Relaxed structures from a DFT study of a free-standing (110) film of 8 cation layers cut from polar orthorhombic (Pca21) HfO2; polar axis c, at +3% biaxial strain, bare

They can include metastable forms, forms that only their symmetry keeps from distorting, and reference structures, such as a clean host or a free molecule. Many lattices were held, and may come from another functional. Learned potentials proposed many of the starting structures, and made any amorphous part.

A bulk crystal (HfO2), relaxed in r2SCAN+rVV10 with the lattice of the film's plane held:
{"group": "P2_1", "cell": {"a": 5.031, "b": 5.189, "c": 5.275, "beta": 92.7}, "sites": [["Hf", "2a", 0.2622, 0.7475, 0.4675], ["Hf", "2a", 0.2699, 0.2531, 0.0335], ["O", "2a", 0.0625, 0.598, 0.1368], ["O", "2a", 0.0649, 0.1031, 0.363], ["O", "2a", 0.4653, 0.4969, 0.7727], ["O", "2a", 0.4653, 0.9994, 0.7252]]}

A film (16 Hf and 32 O atoms), relaxed in r2SCAN+rVV10:
48
Lattice="5.1893 0 0 0 7.4592 0 0 0 26.8" pbc="T T F"
O 2.973 0.938 7.01
O 0.099 5.432 7.019
O 2.54 5.565 7.246
O 0.457 1.903 7.544
Hf 1.298 3.836 7.483
Hf 1.422 7.265 7.499
O 3.146 3.411 8.28
Hf 3.9 1.548 8.696
Hf 3.941 5.448 8.7
O 5.177 7.179 9.033
O 0.499 4.216 9.207
O 2.581 7.271 9.198
O 0.004 1.874 10.501
O 3.144 4.873 10.53
O 2.572 2.034 10.677
Hf 1.278 0.166 10.847
Hf 1.35 3.723 11.007
O 0.566 5.765 11.37
O 3.16 7.306 11.86
Hf 3.923 1.851 12.277
Hf 3.902 5.476 12.396
O 0.002 3.561 12.589
O 0.525 0.723 12.708
O 2.614 3.748 12.731
O 3.12 1.337 14.092
O 0.019 5.771 14.069
O 2.596 5.958 14.21
Hf 1.307 4.043 14.404
Hf 1.329 0.21 14.523
O 0.565 2.213 14.939
O 3.161 3.755 15.429
Hf 3.944 5.796 15.792
Hf 3.873 1.893 15.953
O 5.167 0.026 16.121
O 2.599 0.186 16.299
O 0.551 4.647 16.27
O 5.178 2.249 17.601
O 3.096 5.302 17.593
O 2.584 2.34 17.767
Hf 1.307 0.512 18.105
Hf 1.349 4.072 18.098
O 0.553 6.109 18.518
O 3.056 0.157 19.253
Hf 4.019 2.256 19.301
Hf 3.895 5.683 19.316
O 5.138 3.955 19.553
O 0.381 1.123 19.79
O 2.697 4.087 19.782
